Relaxed structures from a DFT study of As on B's site in BAs (F-43m)

They can include metastable forms and reference structures, such as a clean host or a free molecule. Learned potentials proposed many of the starting structures, and made any amorphous part.

The perfect supercell (128 As and 128 B atoms), relaxed in HSE06:
256
Lattice="-9.5425 9.5425 9.5425 9.5425 -9.5425 9.5425 9.5425 9.5425 -9.5425" pbc="T T T"
As 8.349 8.35 -8.349
B 9.542 7.157 -7.157
B 7.156 9.542 -7.157
As 8.349 5.964 -5.964
As 5.963 8.35 -5.964
B 4.771 4.771 -4.771
B 9.542 4.771 -4.771
B 7.156 7.157 -4.771
B 4.771 9.542 -4.771
As 3.578 3.578 -3.578
As 8.349 3.578 -3.578
As 13.12 3.578 -3.578
As 5.963 5.964 -3.578
As 10.735 5.964 -3.578
As 3.578 8.35 -3.578
As 8.349 8.35 -3.578
As 5.963 10.735 -3.578
As 3.578 13.121 -3.578
B 4.771 2.386 -2.385
B 9.542 2.386 -2.385
B 14.313 2.386 -2.385
B 2.385 4.771 -2.385
B 7.156 4.771 -2.385
B 11.928 4.771 -2.385
B 4.771 7.157 -2.385
B 9.542 7.157 -2.385
B 2.385 9.542 -2.385
B 7.156 9.542 -2.385
B 4.771 11.928 -2.385
B 2.385 14.314 -2.385
As 3.578 1.193 -1.193
As 8.349 1.193 -1.193
As 13.12 1.193 -1.193
As 1.192 3.578 -1.193
As 5.963 3.578 -1.193
As 10.735 3.578 -1.193
As 3.578 5.964 -1.193
As 8.349 5.964 -1.193
As 1.192 8.35 -1.193
As 5.963 8.35 -1.193
As 3.578 10.735 -1.193
As 1.192 13.121 -1.193
B -0.001 0 0
B 4.771 0 0
B 9.542 0 0
B 14.313 0 0
B 2.385 2.386 0
B 7.156 2.386 0
B 11.928 2.386 0
B -0.001 4.771 0
B 4.771 4.771 0
B 9.542 4.771 0
B 2.385 7.157 0
B 7.156 7.157 0
B -0.001 9.542 0
B 4.771 9.542 0
B 2.385 11.928 0
B -0.001 14.314 0
As 3.578 -1.193 1.193
As 8.349 -1.193 1.193
As 13.12 -1.193 1.193
As 1.192 1.193 1.193
As 5.963 1.193 1.193
As 10.735 1.193 1.193
As 15.506 1.193 1.193
As -1.193 3.578 1.193
As 3.578 3.578 1.193
As 8.349 3.578 1.193
As 13.12 3.578 1.193
As 1.192 5.964 1.193
As 5.963 5.964 1.193
As 10.735 5.964 1.193
As -1.193 8.35 1.193
As 3.578 8.35 1.193
As 8.349 8.35 1.193
As 1.192 10.735 1.193
As 5.963 10.735 1.193
As -1.193 13.121 1.193
As 3.578 13.121 1.193
As 1.192 15.507 1.193
B 4.771 -2.386 2.386
B 9.542 -2.386 2.386
B 14.313 -2.386 2.386
B 2.385 0 2.386
B 7.156 0 2.386
B 11.928 0 2.386
B -0.001 2.386 2.386
B 4.771 2.386 2.386
B 9.542 2.386 2.386
B 14.313 2.386 2.386
B -2.386 4.771 2.386
B 2.385 4.771 2.386
B 7.156 4.771 2.386
B 11.928 4.771 2.386
B -0.001 7.157 2.386
B 4.771 7.157 2.386
B 9.542 7.157 2.386
B -2.386 9.543 2.386
B 2.385 9.542 2.386
B 7.156 9.542 2.386
B -0.001 11.928 2.386
B 4.771 11.928 2.386
B -2.386 14.314 2.386
B 2.385 14.314 2.386
As 3.578 -3.578 3.579
As 8.349 -3.578 3.579
As 13.12 -3.578 3.579
As 1.192 -1.193 3.579
As 5.963 -1.193 3.579
As 10.735 -1.193 3.579
As -1.193 1.193 3.579
As 3.578 1.193 3.579
As 8.349 1.193 3.579
As 13.12 1.193 3.579
As -3.579 3.578 3.579
As 1.192 3.578 3.579
As 5.963 3.578 3.579
As 10.735 3.578 3.579
As -1.193 5.964 3.579
As 3.578 5.964 3.579
As 8.349 5.964 3.579
As -3.579 8.35 3.579
As 1.192 8.35 3.579
As 5.963 8.35 3.579
As -1.193 10.735 3.579
As 3.578 10.735 3.579
As -3.579 13.121 3.579
As 1.192 13.121 3.579
B 4.771 -4.771 4.771
B 9.542 -4.771 4.771
B 2.385 -2.386 4.771
B 7.156 -2.386 4.771
B 11.928 -2.386 4.771
B -0.001 0 4.771
B 4.771 0 4.771
B 9.542 0 4.771
B -2.386 2.386 4.771
B 2.385 2.386 4.771
B 7.156 2.386 4.771
B 11.928 2.386 4.771
B -4.772 4.771 4.771
B -0.001 4.771 4.771
B 4.771 4.771 4.771
B 9.542 4.771 4.771
B -2.386 7.157 4.771
B 2.385 7.157 4.771
B 7.156 7.157 4.771
B -4.772 9.543 4.772
B -0.001 9.542 4.771
B 4.771 9.542 4.771
B -2.386 11.928 4.772
B 2.385 11.928 4.771
As 8.349 -5.964 5.964
As 5.963 -3.578 5.964
As 10.735 -3.578 5.964
As 3.578 -1.193 5.964
As 8.349 -1.193 5.964
As 1.192 1.193 5.964
As 5.963 1.193 5.964
As 10.735 1.193 5.964
As -1.193 3.578 5.964
As 3.578 3.578 5.964
As 8.349 3.578 5.964
As -3.579 5.964 5.964
As 1.192 5.964 5.964
As 5.963 5.964 5.964
As 10.735 5.964 5.964
As -5.965 8.35 5.964
As -1.193 8.35 5.964
As 3.578 8.35 5.964
As 8.349 8.35 5.964
As -3.579 10.735 5.964
As 1.192 10.735 5.964
As 5.963 10.735 5.964
B 9.542 -7.157 7.157
B 7.156 -4.771 7.157
B 4.771 -2.386 7.157
B 9.542 -2.386 7.157
B 2.385 0 7.157
B 7.156 0 7.157
B -0.001 2.386 7.157
B 4.771 2.386 7.157
B 9.542 2.386 7.157
B -2.386 4.771 7.157
B 2.385 4.771 7.157
B 7.156 4.771 7.157
B -4.772 7.157 7.157
B -0.001 7.157 7.157
B 4.771 7.157 7.157
B 9.542 7.157 7.157
B -7.157 9.542 7.157
B -2.386 9.542 7.157
B 2.385 9.542 7.157
B 7.156 9.542 7.157
As 8.349 -8.35 8.35
As 5.963 -5.964 8.35
As 3.578 -3.578 8.35
As 8.349 -3.578 8.35
As 1.192 -1.193 8.35
As 5.963 -1.193 8.35
As -1.193 1.193 8.35
As 3.578 1.193 8.35
As 8.349 1.193 8.35
As -3.579 3.578 8.35
As 1.192 3.578 8.35
As 5.963 3.578 8.35
As -5.965 5.964 8.35
As -1.193 5.964 8.35
As 3.578 5.964 8.35
As 8.349 5.964 8.35
As -8.35 8.35 8.35
As -3.579 8.35 8.35
As 1.192 8.35 8.35
As 5.963 8.35 8.35
B 7.156 -7.157 9.543
B 4.771 -4.771 9.543
B 2.385 -2.386 9.543
B 7.156 -2.386 9.543
B -0.001 0 9.543
B 4.771 0 9.543
B -2.386 2.386 9.543
B 2.385 2.386 9.543
B 7.156 2.386 9.543
B -4.772 4.771 9.543
B -0.001 4.771 9.543
B 4.771 4.771 9.543
B -7.157 7.157 9.543
B -2.386 7.157 9.543
B 2.385 7.157 9.543
B 7.156 7.157 9.543
As 5.963 -3.578 10.736
As 3.578 -1.193 10.736
As 1.192 1.193 10.736
As 5.963 1.193 10.736
As -1.193 3.578 10.736
As 3.578 3.578 10.736
As -3.579 5.964 10.736
As 1.192 5.964 10.736
As 5.963 5.964 10.736
B 4.771 -2.386 11.928
B 2.385 0 11.928
B -0.001 2.386 11.928
B 4.771 2.386 11.928
B -2.386 4.771 11.928
B 2.385 4.771 11.928
As 3.578 -3.578 13.121
As 1.192 -1.193 13.121
As -1.193 1.193 13.121
As 3.578 1.193 13.121
As -3.579 3.578 13.121
As 1.192 3.578 13.121
B 2.385 -2.386 14.314
B -0.001 0 14.314
B -2.386 2.386 14.314
B 2.385 2.386 14.314
As 1.192 1.193 15.507

A periodic cell (129 As and 127 B atoms, charge +2), relaxed in HSE06:
256
Lattice="-9.5425 9.5425 9.5425 9.5425 -9.5425 9.5425 9.5425 9.5425 -9.5425" pbc="T T T"
As 8.187 8.187 -8.187
B 9.559 7.112 -7.112
B 7.112 9.559 -7.112
As 8.341 5.932 -5.932
As 5.931 8.341 -5.932
B 4.771 4.772 -4.772
B 9.549 4.755 -4.755
B 7.154 7.154 -4.759
B 4.754 9.549 -4.755
As 3.579 3.58 -3.58
As 8.35 3.57 -3.57
As 13.113 3.582 -3.582
As 5.96 5.96 -3.571
As 10.734 5.962 -3.572
As 3.57 8.35 -3.57
As 8.347 8.347 -3.57
As 5.962 10.735 -3.572
As 3.582 13.113 -3.582
B 4.778 2.391 -2.391
B 9.543 2.382 -2.382
B 14.302 2.388 -2.388
B 2.391 4.778 -2.391
B 7.16 4.771 -2.384
B 11.927 4.771 -2.382
B 4.77 7.16 -2.384
B 9.543 7.156 -2.382
B 2.381 9.544 -2.382
B 7.156 9.543 -2.382
B 4.771 11.927 -2.382
B 2.388 14.302 -2.388
As 3.598 1.193 -1.193
As 8.351 1.191 -1.191
As 13.112 1.195 -1.195
As 1.193 3.598 -1.193
As 5.97 3.58 -1.192
As 10.733 3.578 -1.192
As 3.58 5.97 -1.192
As 8.35 5.964 -1.191
As 1.191 8.351 -1.191
As 5.964 8.35 -1.191
As 3.578 10.733 -1.192
As 1.194 13.112 -1.195
As 0 0 0
B 4.784 0 0
B 9.542 0 0
B 14.3 0 0
B 2.43 2.43 -0.017
B 7.16 2.386 -0.001
B 11.924 2.386 0.001
B 0 4.784 0
B 4.787 4.787 -0.007
B 9.542 4.771 0
B 2.386 7.16 -0.001
B 7.16 7.161 -0.001
B 0 9.542 0
B 4.771 9.542 0
B 2.386 11.924 0.001
B 0 14.301 0
As 3.598 -1.193 1.193
As 8.351 -1.192 1.192
As 13.112 -1.195 1.195
As 5.972 1.195 1.195
As 10.733 1.191 1.192
As 15.486 1.193 1.193
As -1.194 3.598 1.193
As 3.61 3.61 1.201
As 8.351 3.578 1.192
As 13.115 3.58 1.192
As 1.194 5.972 1.195
As 5.972 5.972 1.193
As 10.734 5.964 1.191
As -1.192 8.351 1.192
As 3.578 8.351 1.192
As 8.351 8.351 1.191
As 1.191 10.733 1.192
As 5.964 10.734 1.191
As -1.195 13.112 1.195
As 3.58 13.115 1.192
As 1.193 15.486 1.193
As 1.355 1.355 1.355
B 4.778 -2.391 2.391
B 9.543 -2.382 2.382
B 14.302 -2.389 2.389
B 2.43 -0.017 2.43
B 7.16 -0.001 2.386
B 11.924 0.001 2.387
B -0.017 2.43 2.43
B 4.782 2.388 2.388
B 9.541 2.382 2.382
B 14.306 2.391 2.391
B -2.392 4.778 2.391
B 2.388 4.783 2.389
B 7.158 4.771 2.382
B 11.924 4.771 2.385
B -0.001 7.16 2.387
B 4.771 7.158 2.382
B 9.541 7.156 2.382
B -2.382 9.544 2.382
B 2.381 9.541 2.382
B 7.156 9.541 2.382
B 0 11.924 2.387
B 4.77 11.925 2.385
B -2.389 14.302 2.389
B 2.391 14.306 2.391
As 3.579 -3.58 3.58
As 8.35 -3.571 3.57
As 13.113 -3.582 3.582
As 1.193 -1.193 3.598
As 5.97 -1.193 3.58
As 10.733 -1.192 3.579
As -1.194 1.193 3.599
As 3.61 1.201 3.611
As 8.351 1.192 3.579
As 13.115 1.192 3.58
As -3.58 3.58 3.58
As 1.201 3.61 3.611
As 5.971 3.582 3.582
As 10.735 3.57 3.57
As -1.193 5.97 3.58
As 3.582 5.971 3.582
As 8.35 5.962 3.573
As -3.571 8.35 3.57
As 5.962 8.35 3.573
As 1.191 8.351 3.579
As -1.192 10.733 3.578
As 3.57 10.735 3.57
As -3.582 13.113 3.582
As 1.192 13.115 3.58
B 4.771 -4.772 4.772
B 9.549 -4.755 4.755
B 2.391 -2.391 4.778
B 7.16 -2.385 4.771
B 11.926 -2.383 4.772
B 0 0 4.784
B 4.787 -0.007 4.788
B 9.542 0 4.771
B -2.392 2.391 4.778
B 2.388 2.388 4.783
B 7.158 2.382 4.772
B 11.924 2.384 4.771
B -4.772 4.772 4.772
B -0.007 4.787 4.788
B 4.77 4.77 4.771
B 9.535 4.755 4.755
B -2.385 7.16 4.771
B 2.382 7.158 4.772
B 7.151 7.151 4.764
B -4.755 9.549 4.755
B 0 9.542 4.771
B 4.754 9.536 4.755
B -2.383 11.927 4.772
B 2.384 11.925 4.771
As 8.341 -5.932 5.932
As 10.743 5.932 5.932
As -5.932 8.341 5.932
As 8.349 8.349 5.944
As 5.931 10.744 5.932
As 5.96 -3.571 5.961
As 10.734 -3.573 5.962
As 3.58 -1.193 5.97
As 8.35 -1.191 5.964
As 1.194 1.195 5.973
As 5.972 1.192 5.972
As 10.734 1.191 5.964
As -1.193 3.58 5.97
As 3.582 3.582 5.971
As 8.35 3.572 5.962
As -3.572 5.96 5.961
As 1.192 5.972 5.972
As 5.962 5.962 5.963
As 3.572 8.35 5.962
As -1.192 8.35 5.964
As -3.573 10.735 5.962
As 1.191 10.734 5.964
B 9.559 -7.113 7.113
B 9.525 7.112 7.112
B 7.112 9.526 7.113
B -7.113 9.559 7.112
B 7.154 -4.76 7.154
B 4.77 -2.385 7.16
B 9.543 -2.382 7.156
B 2.386 -0.001 7.16
B 7.16 -0.002 7.161
B -0.001 2.386 7.16
B 4.771 2.382 7.158
B 9.541 2.382 7.156
B -2.385 4.771 7.16
B 2.382 4.771 7.158
B 7.151 4.764 7.151
B -4.76 7.154 7.154
B -0.002 7.161 7.161
B 4.764 7.151 7.151
B -2.383 9.543 7.156
B 2.382 9.541 7.156
As 8.187 -8.188 8.187
As -8.188 8.187 8.187
As 5.931 -5.932 8.341
As 8.347 -3.57 8.348
As -5.932 5.932 8.341
As 8.349 5.944 8.349
As -3.57 8.347 8.348
As 5.944 8.349 8.349
As 3.57 -3.571 8.35
As 1.191 -1.192 8.352
As 5.964 -1.191 8.351
As -1.192 1.191 8.352
As 3.578 1.192 8.352
As 8.351 1.191 8.351
As -3.571 3.57 8.35
As 1.191 3.578 8.352
As 5.962 3.572 8.35
As -1.192 5.964 8.351
As 3.572 5.962 8.35
As 1.19 8.351 8.351
B 4.754 -4.755 9.549
B 2.381 -2.382 9.544
B 7.156 -2.382 9.544
B 0 0 9.543
B 4.771 0 9.543
B -2.382 2.382 9.544
B 2.381 2.382 9.541
B 7.156 2.382 9.542
B -4.755 4.755 9.549
B 0 4.771 9.543
B 4.754 4.755 9.536
B 7.112 7.112 9.526
B -2.383 7.156 9.544
B 2.382 7.156 9.542
B 7.112 -7.113 9.559
B -7.113 7.112 9.559
As 5.962 -3.573 10.735
As 3.578 -1.192 10.734
As 1.191 1.191 10.733
As 5.964 1.191 10.735
As -1.192 3.578 10.734
As 3.57 3.57 10.735
As 5.931 5.932 10.744
As -3.573 5.962 10.735
As 1.191 5.964 10.735
B 4.771 -2.383 11.927
B 2.386 0.001 11.925
B 0 2.386 11.925
B 4.77 2.384 11.925
B -2.383 4.771 11.927
B 2.384 4.771 11.925
As 3.582 -3.582 13.114
As 1.194 -1.195 13.112
As -1.195 1.195 13.112
As 3.58 1.192 13.115
As -3.582 3.582 13.114
As 1.192 3.58 13.115
B 2.388 -2.389 14.302
B 0 0 14.301
B -2.389 2.388 14.302
B 2.391 2.391 14.307
As 1.193 1.193 15.487

A periodic cell (129 As and 127 B atoms, charge +1, net moment 1 μB), relaxed in HSE06:
256
Lattice="-9.5425 9.5425 9.5425 9.5425 -9.5425 9.5425 9.5425 9.5425 -9.5425" pbc="T T T"
B 9.522 7.161 -7.137
As 8.339 5.965 -5.954
As 13.119 5.963 -5.958
As 5.963 8.349 -5.964
As 10.733 8.349 -5.959
As 8.352 10.729 -5.967
B 4.771 4.774 -4.772
B 9.541 4.774 -4.77
B 7.151 7.158 -4.766
B 4.77 9.54 -4.772
B 7.16 11.918 -4.774
As 8.352 3.584 -3.578
As 13.122 3.579 -3.577
As 5.961 5.966 -3.576
As 10.735 5.965 -3.577
As 3.58 8.348 -3.576
As 8.349 8.349 -3.578
As 5.965 10.73 -3.58
B 4.771 2.394 -2.386
B 9.562 2.406 -2.39
B 14.313 2.386 -2.386
B 2.385 4.774 -2.385
B 7.157 4.774 -2.386
B 11.933 4.777 -2.387
B 4.771 7.157 -2.386
B 9.542 7.157 -2.386
B 2.385 9.54 -2.386
B 7.157 9.54 -2.385
B 4.771 11.92 -2.386
As 3.577 1.206 -1.192
As 8.383 1.227 -1.188
As 13.122 1.192 -1.194
As 17.887 1.195 -1.194
As 5.965 3.584 -1.192
As 10.745 3.589 -1.194
As 3.58 5.966 -1.195
As 8.349 5.965 -1.194
As 1.193 8.349 -1.194
As 5.961 8.348 -1.195
As 3.577 10.73 -1.192
As 8.351 10.73 -1.194
As 5.965 13.108 -1.192
As 3.392 15.321 -1.007
B 4.761 0.048 0.048
B 9.553 0.003 0.003
B 19.079 0.004 0.003
B 2.382 2.392 0.003
B 7.159 2.396 0.003
B 11.929 2.387 -0.003
B 16.696 2.385 -0.002
B 0.001 4.774 -0.002
B 4.77 4.774 0
B 9.543 4.773 -0.003
B 2.391 7.158 -0.006
B 7.151 7.156 -0.006
B 4.771 9.54 0
B 9.541 9.54 -0.002
B 2.382 11.918 0.003
B 7.16 11.922 0.003
B 4.781 14.266 0.048
B 2.337 16.709 0.048
As 3.577 -1.191 1.206
As 8.383 -1.188 1.227
As 13.122 -1.194 1.192
As 17.887 -1.193 1.195
As 1.192 1.193 1.193
As 5.968 1.227 1.227
As 10.742 1.196 1.196
As 15.505 1.182 1.182
As 3.579 3.584 1.195
As 8.352 3.585 1.196
As 13.121 3.576 1.188
As 1.203 5.965 1.182
As 5.963 5.965 1.192
As 10.733 5.965 1.188
As 3.579 8.349 1.192
As 8.339 8.349 1.182
As 1.189 10.729 1.196
As 5.963 10.73 1.195
As 3.573 13.087 1.227
As 1.158 15.502 1.227
B 4.771 -2.386 2.394
B 9.562 -2.39 2.406
B 14.313 -2.386 2.385
B 2.382 0.004 2.391
B 7.159 0.003 2.396
B 11.929 -0.003 2.387
B 16.696 -0.002 2.384
B 0 2.386 2.386
B 4.767 2.406 2.406
B 9.542 2.386 2.385
B 14.309 2.365 2.365
B 2.387 4.774 2.384
B 7.154 4.773 2.387
B 11.924 4.768 2.38
B 0.02 7.161 2.365
B 4.771 7.157 2.385
B 9.522 7.153 2.365
B 2.388 9.541 2.387
B 7.155 9.54 2.384
B 0 11.928 2.385
B 4.775 11.908 2.406
B -2.388 14.317 2.387
B 2.382 14.311 2.396
As 15.511 3.545 3.544
As -1.159 5.959 3.544
As 10.701 8.355 3.544
As 8.352 -3.578 3.583
As 13.122 -3.577 3.579
As 5.965 -1.191 3.584
As 10.745 -1.194 3.589
As 3.579 1.195 3.583
As 8.352 1.196 3.585
As 13.121 1.188 3.576
As 1.199 3.575 3.575
As 5.963 3.589 3.589
As 10.734 3.578 3.578
As 3.579 5.965 3.579
As 8.344 5.965 3.576
As 13.119 5.963 3.565
As 1.198 8.349 3.576
As 5.962 8.349 3.579
As -1.193 10.736 3.578
As 3.579 10.725 3.589
As 8.343 10.738 3.575
As 1.189 13.118 3.585
As 5.963 13.119 3.583
B 14.304 4.723 4.723
B 11.88 7.147 4.723
B -2.338 7.167 4.723
B 4.771 -4.771 4.774
B 9.541 -4.769 4.774
B 2.385 -2.385 4.774
B 7.157 -2.386 4.774
B 11.933 -2.386 4.777
B 0.001 -0.002 4.774
B 4.77 0 4.774
B 9.543 -0.003 4.773
B 2.387 2.385 4.774
B 7.154 2.387 4.773
B 11.924 2.38 4.768
B 0.01 4.768 4.768
B 4.77 4.777 4.777
B 9.536 4.768 4.768
B 2.388 7.158 4.771
B 7.154 7.156 4.771
B 0.005 9.546 4.768
B 4.772 9.537 4.777
B 9.532 9.546 4.768
B -2.382 11.934 4.768
B 2.388 11.927 4.773
As -3.393 5.778 5.778
As 8.339 -5.953 5.965
As 13.119 -5.958 5.963
As 5.961 -3.576 5.965
As 10.735 -3.577 5.965
As 3.58 -1.195 5.965
As 8.349 -1.194 5.965
As 1.203 1.182 5.965
As 5.963 1.192 5.965
As 10.733 1.188 5.965
As -1.159 3.545 5.959
As 3.579 3.579 5.965
As 8.344 3.576 5.965
As 13.119 3.566 5.962
As 1.198 5.963 5.963
As 5.962 5.966 5.966
As 10.722 5.963 5.962
As 3.579 8.348 5.966
As -1.18 8.351 5.962
As 8.343 8.351 5.963
As -3.577 10.748 5.962
As 1.198 10.738 5.965
As 5.962 10.735 5.965
B 11.88 4.723 7.147
B -2.338 9.591 7.147
B 9.522 -7.136 7.161
B 7.151 -4.766 7.158
B 4.771 -2.385 7.157
B 9.542 -2.386 7.157
B 2.391 -0.006 7.158
B 7.151 -0.006 7.156
B 0.02 2.365 7.161
B 4.771 2.386 7.157
B 9.522 2.365 7.153
B -2.338 4.723 7.166
B 2.388 4.771 7.157
B 7.154 4.771 7.156
As -4.772 7.157 7.157
B 0.008 7.157 7.157
B 4.771 7.157 7.157
B 9.534 7.157 7.157
B 2.388 9.543 7.156
B 7.154 9.543 7.157
As 5.963 -5.963 8.348
As 10.733 -5.959 8.349
As 3.58 -3.576 8.348
As 8.349 -3.577 8.348
As 1.193 -1.194 8.348
As 5.961 -1.195 8.348
As 3.579 1.192 8.348
As 8.339 1.182 8.349
As 1.198 3.576 8.349
As 5.962 3.579 8.348
As 3.579 5.966 8.347
As 5.962 8.348 8.347
As 10.701 3.545 8.354
As -1.18 5.963 8.351
As 8.343 5.963 8.351
As 1.198 8.351 8.351
As 10.722 8.351 8.351
As -3.393 8.536 8.536
B 4.77 -4.771 9.54
B 2.385 -2.386 9.54
B 7.157 -2.385 9.54
B 4.771 0 9.54
B 9.541 -0.002 9.54
B 2.388 2.387 9.541
B 7.155 2.385 9.54
B 0.005 4.768 9.546
B 4.772 4.777 9.537
B 9.532 4.768 9.545
B 2.388 7.156 9.543
B 7.154 7.158 9.543
B 4.77 9.537 9.537
B -2.338 7.147 9.59
As 8.352 -5.967 10.729
As 5.965 -3.58 10.729
As 3.577 -1.191 10.729
As 8.352 -1.193 10.73
As 1.189 1.196 10.729
As 5.963 1.195 10.73
As -1.193 3.578 10.736
As 3.579 3.589 10.725
As 8.343 3.575 10.738
As -3.577 5.963 10.748
As 1.198 5.965 10.737
As 5.962 5.965 10.735
B 7.159 -4.774 11.917
B 4.771 -2.386 11.92
B 2.382 0.003 11.918
B 7.16 0.004 11.922
B 0 2.386 11.928
B 4.775 2.406 11.908
B -2.383 4.768 11.934
B 2.388 4.773 11.927
As 5.965 -1.191 13.108
As 3.573 1.227 13.087
As 1.189 3.585 13.118
As 5.963 3.584 13.119
B 4.781 0.048 14.266
B -2.388 2.387 14.316
B 2.382 2.396 14.311
As 3.392 -1.007 15.32
As 1.158 1.227 15.502
B 2.337 0.048 16.709
